Relaxed structures: Pm-3m ScPt3(100) on F-43m ZnTe(100)

5 cells of ScPt3(100) on 4 of ZnTe(100), with [02-1] along [01-1]; the film is strained by −3.1% and −3.1% in the plane and +3.4% along its normal. The learned potential PET-MAD placed the film on the substrate, for up to three pairs of terminations. DFT then relaxed up to 6 Å on each side of the interface, with the rest of the substrate held and the rest of the film rigid, and the same atoms of each slab alone.

The interface (45 Pt, 15 Sc, 24 Te and 24 Zn atoms), relaxed in r2SCAN+rVV10:
108
Lattice="0 8.606 0 -8.606 0 0 0 0 43.2" pbc="T T F"
Te -4.298 2.135 6.787
Te -8.601 6.438 6.787
Zn -5.872 2.158 8.713
Zn -2.727 2.161 8.718
Zn -7.03 6.464 8.718
Zn -1.569 6.461 8.713
Te -6.455 0.009 10.109
Te -2.15 0.004 10.107
Te -6.453 4.307 10.107
Te -2.152 4.312 10.109
Zn 0 0.021 11.648
Zn -8.605 4.281 11.645
Zn -4.303 4.324 11.648
Zn -4.302 8.584 11.645
Te -4.303 2.151 13.159
Te 0 2.151 13.159
Te -4.303 6.455 13.159
Te 0 6.455 13.159
Zn -6.455 2.151 14.68
Zn -2.151 2.151 14.68
Zn -6.455 6.455 14.68
Zn -2.151 6.455 14.68
Te -6.455 0 16.202
Te -2.151 0 16.202
Te -6.455 4.303 16.202
Te -2.151 4.303 16.202
Zn -4.303 0 17.723
Zn 0 0 17.723
Zn -4.303 4.303 17.723
Zn 0 4.303 17.723
Te -4.303 2.151 19.244
Te 0 2.151 19.244
Te -4.303 6.455 19.244
Te 0 6.455 19.244
Zn -6.485 2.058 20.748
Zn -2.12 2.241 20.751
Zn -2.184 6.446 20.774
Zn -6.423 6.457 20.775
Te -2.361 0.052 22.247
Te -6.259 4.244 22.249
Te -1.945 4.322 22.319
Te -6.671 8.584 22.313
Zn -4.63 0.811 23.825
Zn -3.993 3.481 23.826
Zn -7.804 4.987 24.248
Te -0.009 2.142 24.302
Zn -0.836 7.909 24.254
Te -4.317 6.449 24.376
Pt -7.718 0.393 26.039
Pt -1.776 1.259 26.025
Pt -4.317 2.144 25.966
Pt -6.86 3.03 26.028
Pt -0.919 3.894 26.033
Pt -3.454 4.686 26.119
Pt -6.063 5.591 26.127
Pt -0.015 6.446 26.097
Pt -2.573 7.304 26.129
Pt -5.182 8.21 26.119
Sc -3.485 0.427 28.126
Pt -6.038 1.288 28.112
Sc -0.016 2.144 28.051
Pt -2.599 3.002 28.112
Sc -5.151 3.862 28.127
Pt -7.751 4.714 28.122
Sc -1.733 5.605 28.147
Sc -6.903 7.289 28.148
Pt -0.885 8.18 28.123
Pt -4.318 6.447 28.181
Pt -7.77 0.429 30.173
Pt -1.736 1.294 30.172
Pt -4.318 2.144 30.179
Pt -6.902 2.995 30.173
Pt -0.867 3.859 30.173
Pt -3.452 4.719 30.201
Pt -6.043 5.577 30.199
Pt -0.016 6.447 30.182
Pt -2.594 7.317 30.199
Pt -5.185 8.177 30.2
Sc -3.457 0.422 32.241
Pt -6.04 1.285 32.226
Sc -0.015 2.143 32.241
Pt -2.598 3.006 32.226
Sc -5.178 3.865 32.241
Pt -7.762 4.727 32.226
Sc -1.736 5.586 32.241
Pt -4.319 6.448 32.226
Sc -6.899 7.307 32.241
Pt -0.877 8.169 32.226
Pt -7.76 0.424 34.289
Pt -1.737 1.285 34.288
Pt -4.318 2.145 34.289
Pt -6.901 3.006 34.288
Pt -0.875 3.866 34.289
Pt -3.458 4.727 34.288
Pt -6.039 5.588 34.289
Pt -0.016 6.448 34.288
Pt -2.597 7.309 34.289
Pt -5.18 8.17 34.288
Pt -6.04 1.285 36.303
Pt -2.598 3.006 36.303
Pt -7.762 4.728 36.303
Pt -4.319 6.449 36.303
Pt -0.877 8.17 36.303
Sc -3.458 0.423 36.474
Sc -0.016 2.144 36.474
Sc -5.179 3.865 36.474
Sc -1.737 5.587 36.474
Sc -6.901 7.308 36.474

The strained slab of Pm-3m ScPt3(100) alone (45 Pt and 15 Sc atoms), relaxed in r2SCAN+rVV10:
60
Lattice="0 8.606 0 -8.606 0 0 0 0 24" pbc="T T F"
Pt -7.764 0.422 6.843
Pt -1.74 1.283 6.843
Pt -4.322 2.143 6.843
Pt -6.903 3.004 6.843
Pt -0.879 3.865 6.843
Pt -3.461 4.725 6.843
Pt -6.043 5.586 6.843
Pt -0.019 6.446 6.843
Pt -2.6 7.307 6.843
Pt -5.182 8.168 6.843
Sc -3.461 0.422 8.765
Pt -6.043 1.283 8.812
Sc -0.019 2.143 8.765
Pt -2.601 3.004 8.812
Sc -5.183 3.865 8.765
Pt -7.764 4.725 8.812
Sc -1.74 5.586 8.765
Pt -4.322 6.447 8.812
Sc -6.904 7.307 8.765
Pt -0.88 8.168 8.812
Pt -7.764 0.422 10.858
Pt -1.74 1.283 10.858
Pt -4.322 2.143 10.858
Pt -6.904 3.004 10.858
Pt -0.88 3.865 10.858
Pt -3.462 4.726 10.858
Pt -6.043 5.586 10.858
Pt -0.019 6.447 10.858
Pt -2.601 7.307 10.858
Pt -5.183 8.168 10.858
Sc -3.461 0.422 12.909
Pt -6.044 1.284 12.894
Sc -0.018 2.143 12.909
Pt -2.601 3.005 12.894
Sc -5.182 3.864 12.909
Pt -7.765 4.726 12.894
Sc -1.739 5.585 12.909
Pt -4.323 6.448 12.894
Sc -6.903 7.307 12.909
Pt -0.88 8.169 12.894
Pt -7.763 0.423 14.957
Pt -1.741 1.284 14.956
Pt -4.321 2.144 14.957
Pt -6.904 3.005 14.956
Pt -0.879 3.866 14.957
Pt -3.462 4.727 14.956
Pt -6.042 5.587 14.957
Pt -0.019 6.448 14.956
Pt -2.6 7.308 14.957
Pt -5.183 8.169 14.956
Pt -6.044 1.285 16.971
Pt -2.602 3.006 16.971
Pt -7.765 4.727 16.971
Pt -4.323 6.448 16.971
Pt -0.88 8.169 16.971
Sc -3.462 0.422 17.142
Sc -0.019 2.143 17.142
Sc -5.183 3.865 17.142
Sc -1.74 5.586 17.142
Sc -6.904 7.307 17.142

The interface (45 Pt, 15 Sc, 24 Te and 24 Zn atoms), relaxed in r2SCAN+rVV10:
108
Lattice="0 8.606 0 -8.606 0 0 0 0 43.2" pbc="T T F"
Zn -0.003 0.005 7.523
Zn -4.306 4.308 7.523
Te -4.299 1.874 7.567
Te -8.604 2.439 7.571
Te -8.602 6.177 7.567
Te -4.301 6.742 7.571
Zn -6.45 2.152 9.16
Zn -2.15 2.154 9.162
Zn -6.452 6.457 9.162
Zn -2.147 6.455 9.16
Te -6.468 0.002 10.698
Te -2.138 0 10.698
Te -6.441 4.303 10.698
Te -2.165 4.304 10.698
Zn -4.303 0 12.223
Zn 0 0 12.223
Zn -4.303 4.303 12.223
Zn 0 4.303 12.223
Te -4.303 2.151 13.744
Te 0 2.151 13.744
Te -4.303 6.455 13.744
Te 0 6.455 13.744
Zn -6.455 2.151 15.265
Zn -2.151 2.151 15.265
Zn -6.455 6.455 15.265
Zn -2.151 6.455 15.265
Te -6.455 0 16.787
Te -2.151 0 16.787
Te -6.455 4.303 16.787
Te -2.151 4.303 16.787
Zn -4.303 0 18.308
Zn 0 0 18.308
Zn -4.303 4.303 18.308
Zn 0 4.303 18.308
Te -4.318 2.143 19.817
Te -8.56 2.184 19.83
Te -0.039 6.423 19.83
Te -4.279 6.462 19.819
Zn -2.147 2.174 21.288
Zn -6.456 6.438 21.285
Zn -6.424 2.122 21.423
Zn -2.173 6.477 21.426
Te -1.788 0.069 22.816
Te -6.749 8.537 22.836
Te -2.472 4.252 22.929
Te -6.074 4.354 22.898
Zn -8.562 4.282 23.71
Zn -4.259 8.587 23.682
Pt -4.246 4.277 25.285
Pt -2.512 0.797 25.377
Pt -5.104 1.73 25.434
Pt -7.659 2.529 25.404
Pt -1.672 3.356 25.368
Pt -6.816 5.204 25.364
Pt -0.825 6.042 25.404
Pt -3.384 6.83 25.43
Pt -5.972 7.758 25.385
Pt -8.541 8.589 25.356
Sc -8.545 4.279 27.35
Sc -6.836 0.829 27.382
Pt -0.821 1.724 27.403
Sc -3.4 2.558 27.38
Pt -5.955 3.446 27.402
Pt -2.525 5.119 27.4
Sc -5.083 6.004 27.38
Pt -7.663 6.833 27.405
Sc -1.646 7.734 27.382
Pt -4.239 8.584 27.425
Pt -7.681 2.562 29.441
Pt -0.8 6 29.443
Pt -8.544 8.584 29.436
Pt -2.515 0.841 29.459
Pt -5.104 1.695 29.46
Pt -1.657 3.422 29.464
Pt -4.24 4.281 29.463
Pt -6.824 5.139 29.465
Pt -3.377 6.867 29.461
Pt -5.967 7.721 29.458
Sc -6.822 0.837 31.507
Pt -0.799 1.7 31.492
Sc -3.379 2.559 31.507
Pt -5.963 3.421 31.492
Sc -8.543 4.28 31.507
Pt -2.52 5.142 31.492
Sc -5.1 6.001 31.507
Pt -7.684 6.863 31.492
Sc -1.658 7.722 31.507
Pt -4.241 8.585 31.492
Pt -2.519 0.839 33.555
Pt -5.102 1.7 33.554
Pt -7.682 2.56 33.555
Pt -1.659 3.421 33.554
Pt -4.24 4.281 33.555
Pt -6.823 5.142 33.554
Pt -0.797 6.003 33.555
Pt -3.381 6.864 33.554
Pt -5.961 7.724 33.555
Pt -8.544 8.585 33.554
Pt -0.799 1.7 35.569
Pt -5.963 3.422 35.569
Pt -2.52 5.143 35.569
Pt -7.684 6.864 35.569
Pt -4.241 8.585 35.569
Sc -6.823 0.838 35.74
Sc -3.38 2.559 35.74
Sc -8.544 4.28 35.74
Sc -5.101 6.002 35.74
Sc -1.659 7.723 35.74

The interface (45 Pt, 15 Sc, 24 Te and 24 Zn atoms), relaxed in r2SCAN+rVV10:
108
Lattice="0 8.606 0 -8.606 0 0 0 0 43.2" pbc="T T F"
Te -4.298 2.135 6.805
Te -8.601 6.438 6.805
Zn -5.872 2.158 8.732
Zn -2.727 2.161 8.737
Zn -7.03 6.464 8.737
Zn -1.569 6.461 8.732
Te -6.455 0.009 10.128
Te -2.15 0.004 10.126
Te -6.453 4.307 10.126
Te -2.152 4.312 10.128
Zn 0 0.021 11.667
Zn -8.605 4.281 11.664
Zn -4.303 4.324 11.667
Zn -4.302 8.584 11.664
Te -4.303 2.151 13.178
Te 0 2.151 13.178
Te -4.303 6.455 13.178
Te 0 6.455 13.178
Zn -6.455 2.151 14.699
Zn -2.151 2.151 14.699
Zn -6.455 6.455 14.699
Zn -2.151 6.455 14.699
Te -6.455 0 16.221
Te -2.151 0 16.221
Te -6.455 4.303 16.221
Te -2.151 4.303 16.221
Zn -4.303 0 17.742
Zn 0 0 17.742
Zn -4.303 4.303 17.742
Zn 0 4.303 17.742
Te -4.303 2.151 19.263
Te 0 2.151 19.263
Te -4.303 6.455 19.263
Te 0 6.455 19.263
Zn -2.114 2.092 20.768
Zn -6.493 2.214 20.766
Zn -2.205 6.408 20.796
Zn -6.401 6.506 20.797
Te -6.346 0.087 22.298
Te -2.258 4.223 22.297
Te -6.564 4.345 22.318
Te -2.042 8.565 22.32
Zn -4.504 3.541 23.848
Zn -4.096 0.761 23.857
Zn -0.22 5.135 23.903
Zn -8.372 7.785 23.903
Te -0.018 2.158 24.321
Te -4.318 6.454 24.383
Pt -4.317 2.158 26.017
Pt -7.856 0.447 26.258
Sc -1.862 1.248 26.283
Sc -6.773 3.074 26.276
Pt -0.783 3.874 26.258
Pt -5.988 5.636 26.329
Pt -2.659 7.293 26.329
Sc -3.346 4.651 26.362
Sc -0.022 6.465 26.369
Sc -5.298 8.274 26.356
Pt -3.502 0.459 28.311
Pt -6.058 1.334 28.305
Pt -0.018 2.16 28.334
Pt -2.584 2.988 28.309
Pt -5.141 3.862 28.311
Pt -7.709 4.736 28.32
Pt -1.722 5.566 28.325
Pt -6.922 7.362 28.324
Pt -0.934 8.192 28.321
Pt -4.323 6.464 28.402
Pt -7.78 0.439 30.378
Sc -1.745 1.301 30.384
Pt -4.322 2.161 30.375
Sc -6.898 3.02 30.384
Pt -0.862 3.882 30.378
Sc -3.451 4.731 30.39
Pt -6.045 5.607 30.384
Sc -0.019 6.464 30.378
Pt -2.599 7.321 30.384
Sc -5.192 8.196 30.39
Pt -3.462 0.439 32.423
Pt -6.043 1.3 32.424
Pt -0.02 2.161 32.423
Pt -2.6 3.021 32.424
Pt -5.183 3.882 32.423
Pt -7.764 4.742 32.424
Pt -1.741 5.603 32.423
Pt -4.321 6.464 32.424
Pt -6.904 7.324 32.423
Pt -0.879 8.185 32.424
Pt -7.766 0.44 34.444
Pt -4.323 2.161 34.444
Pt -0.881 3.882 34.444
Pt -6.044 5.603 34.444
Pt -2.602 7.324 34.444
Sc -1.741 1.299 34.507
Sc -6.905 3.02 34.507
Sc -3.462 4.741 34.507
Sc -0.02 6.463 34.507
Sc -5.184 8.184 34.507
Pt -3.462 0.438 36.439
Pt -6.043 1.299 36.44
Pt -0.02 2.159 36.439
Pt -2.6 3.021 36.44
Pt -5.183 3.881 36.439
Pt -7.764 4.742 36.44
Pt -1.741 5.602 36.439
Pt -4.321 6.463 36.44
Pt -6.904 7.323 36.439
Pt -0.879 8.184 36.44

The strained slab of Pm-3m ScPt3(100) alone (45 Pt and 15 Sc atoms), relaxed in r2SCAN+rVV10:
60
Lattice="0 8.606 0 -8.606 0 0 0 0 24" pbc="T T F"
Sc -1.74 1.303 6.881
Sc -6.904 3.024 6.881
Sc -3.461 4.745 6.881
Sc -0.019 6.466 6.881
Sc -5.183 8.188 6.881
Pt -7.764 0.442 7.036
Pt -4.322 2.164 7.036
Pt -0.879 3.885 7.036
Pt -6.043 5.606 7.036
Pt -2.601 7.327 7.036
Pt -3.462 0.442 9.032
Pt -6.043 1.303 9.032
Pt -0.019 2.163 9.033
Pt -2.601 3.024 9.032
Pt -5.183 3.885 9.032
Pt -7.764 4.745 9.032
Pt -1.74 5.606 9.032
Pt -4.322 6.466 9.032
Pt -6.904 7.327 9.032
Pt -0.88 8.188 9.032
Pt -7.764 0.442 11.081
Sc -1.74 1.303 11.073
Pt -4.322 2.163 11.081
Sc -6.904 3.024 11.073
Pt -0.88 3.885 11.081
Sc -3.462 4.745 11.073
Pt -6.043 5.606 11.081
Sc -0.019 6.466 11.073
Pt -2.601 7.327 11.081
Sc -5.183 8.188 11.073
Pt -3.462 0.442 13.123
Pt -6.043 1.302 13.125
Pt -0.02 2.163 13.123
Pt -2.6 3.024 13.125
Pt -5.183 3.884 13.123
Pt -7.764 4.745 13.125
Pt -1.741 5.606 13.123
Pt -4.321 6.466 13.125
Pt -6.904 7.327 13.123
Pt -0.879 8.187 13.125
Pt -7.766 0.442 15.145
Pt -4.323 2.163 15.145
Pt -0.881 3.885 15.145
Pt -6.044 5.606 15.145
Pt -2.602 7.327 15.145
Sc -1.741 1.302 15.207
Sc -6.905 3.023 15.207
Sc -3.462 4.744 15.207
Sc -0.02 6.465 15.207
Sc -5.184 8.186 15.207
Pt -3.462 0.441 17.139
Pt -6.043 1.302 17.141
Pt -0.02 2.162 17.139
Pt -2.6 3.023 17.141
Pt -5.183 3.883 17.139
Pt -7.764 4.744 17.141
Pt -1.741 5.604 17.139
Pt -4.321 6.465 17.141
Pt -6.904 7.325 17.139
Pt -0.879 8.187 17.141
